Relaxed structures from a DFT study of interstitial H in amorphous In-Ga-Zn oxide (In:Ga:Zn = 2:1:1)

They can include metastable forms and reference structures, such as a clean host or a free molecule. Learned potentials proposed many of the starting structures, and made any amorphous part.

A periodic cell (Ga18HIn36O99Zn18, charge -1), relaxed in HSE06:
172
Lattice="12.996 0 0 0 12.996 0 0 0 12.996" pbc="T T T"
O 10.372 2.46 0.017
In 0.839 6.581 0.016
O 3.423 1.546 0.11
Zn 4.283 11.61 0.088
In 10.752 8.42 0.292
In 7.261 8.622 0.457
O 8.41 12.563 0.537
O 11.032 12.76 0.593
O 5.526 12.904 0.826
In 12.043 3.64 0.942
In 4.737 6.689 1.021
Zn 6.087 3.853 1.206
Zn 8.858 3.871 1.184
O 0.924 10.514 1.173
O 8.979 7.913 1.311
Ga 2.413 9.109 1.28
Ga 9.671 0.738 1.37
Zn 2.463 4.29 1.414
O 8.281 2.019 1.615
O 0.615 5.061 1.609
O 3.641 10.659 1.733
O 1.366 0.496 1.841
O 10.479 4.71 1.803
O 1.092 7.874 1.812
O 6.869 10.176 1.835
Zn 6.998 12.049 1.843
In 4.209 1.214 1.991
O 11.543 7.692 2.186
O 6.366 7.451 2.272
O 3.692 8.149 2.308
O 3.98 5.28 2.36
O 7.41 4.545 2.475
O 5.532 2.619 2.743
O 2.769 2.829 2.717
In 5.197 9.483 2.749
In 12.736 9.503 2.684
In 2.157 11.82 2.651
O 12.142 2.397 2.781
O 10.788 10.257 2.849
In 9.76 8.395 3.112
O 9.909 0.433 3.209
In 0.086 6.461 3.181
Ga 7.204 6.178 3.264
In 1.064 1.896 3.452
In 7.416 2.049 3.498
Ga 10.129 4.944 3.539
O 6.856 12.989 3.533
Zn 4.257 3.785 3.641
O 3.599 0.099 3.689
Zn 3.441 6.719 3.658
O 1.163 10.539 3.844
Ga 10.836 1.831 3.931
O 8.969 6.354 3.935
Zn 10.154 11.62 4.072
O 9.581 3.259 4.223
O 11.677 5.414 4.379
O 1.774 6.1 4.399
O 12.905 8.2 4.594
O 5.789 10.073 4.672
O 6.326 6.395 4.89
Ga 6.792 11.709 4.855
O 1.214 0.433 5.041
O 9.723 8.75 5.072
O 0.903 3.141 5.153
O 3.618 7.949 5.158
O 8.54 11.383 5.235
O 4.216 4.467 5.378
Ga 3.056 0.344 5.479
O 7.188 2.646 5.507
O 11.61 11.348 5.504
In 0.711 11.461 5.609
O 11.063 1.429 5.695
In 2.159 4.593 5.821
In 5.546 8.201 5.796
Zn 8.902 6.947 5.889
In 1.639 7.831 5.889
In 11.595 9.135 5.951
Ga 11.78 5.584 6.212
O 2.821 11.639 6.217
O 5.8 12.47 6.224
In 9.255 3.192 6.335
In 6.124 4.854 6.291
Zn 12.642 2.468 6.374
Zn 8.829 9.945 6.423
O 7.569 8.384 6.6
O 3.809 1.506 6.728
O 0.478 6.017 6.681
O 10.735 6.981 6.722
In 5.922 1.544 6.75
O 8.266 5.059 6.835
O 0.641 9.609 6.794
Zn 11.08 12.803 6.832
O 11.245 3.995 6.937
In 4.522 11.152 7.235
O 4.847 9.131 7.585
O 10.419 9.623 7.646
O 2.293 4.291 7.846
O 5.827 6.582 7.802
O 5.51 3.57 7.853
O 2.341 7.347 7.868
O 9.675 12.408 8.103
O 12.491 1.842 8.17
O 9.479 2.567 8.241
O 12.511 11.994 8.239
Ga 7.117 7.822 8.288
O 7.059 1.262 8.442
Zn 10.434 7.795 8.454
In 3.468 2.818 8.595
In 1.119 10.597 8.581
In 1.039 5.826 8.666
Ga 3.603 8.305 8.726
Ga 11.246 3.135 8.823
Zn 8.63 5.128 8.816
O 2.21 12.353 8.973
Zn 5.357 5.307 9.122
O 8.69 7.1 9.069
O 5.131 11.64 9.12
In 10.815 11.06 9.233
In 0.673 0.64 9.341
In 8.997 0.807 9.433
O 12.592 4.361 9.542
O 12.055 7.035 9.522
O 7.315 9.189 9.468
O 2.782 9.761 9.48
Zn 5.757 0.351 9.577
Zn 6.708 2.862 9.611
O 4.837 1.975 9.998
O 10.074 4.528 10.027
O 7.046 4.769 10.015
O 1.95 2.232 10.083
O 4.078 4.559 10.275
O 4.126 7.474 10.347
O 10.338 9.122 10.275
O 12.927 10.101 10.3
Zn 3.445 11.539 10.257
O 10.816 2.054 10.39
Ga 12.088 8.503 10.631
In 6.61 10.724 10.603
Ga 11.475 5.594 10.669
O 1.491 5.912 10.676
Ga 8.605 8.359 10.668
O 8.147 2.083 10.933
O 10.207 12.252 10.875
O 7.074 12.684 10.858
In 0.908 3.742 11.154
Ga 3.238 5.872 11.232
O 0.237 12.833 11.337
Ga 9.556 3.211 11.399
O 4.778 10.515 11.503
O 7.582 7.25 11.745
Ga 4.044 8.798 11.68
In 4.191 2.918 11.769
Ga 7.197 5.462 11.758
O 10.31 6.821 11.756
In 11.492 0.851 11.919
O 8.113 9.873 11.893
In 0.967 10.713 12.071
O 2.628 12.031 12.082
O 12.414 5.035 12.202
H 9.696 6.19 12.175
O 12.668 8.169 12.312
O 2.593 4.115 12.446
O 8.669 4.566 12.396
O 2.416 9.188 12.414
In 7.082 0.93 12.547
O 0.137 2.333 12.599
O 6.006 2.643 12.71
In 9.873 11.109 12.669
In 1.58 0.794 12.765
O 5.717 5.269 12.835
O 2.959 6.674 12.85
O 5.246 8.407 12.99
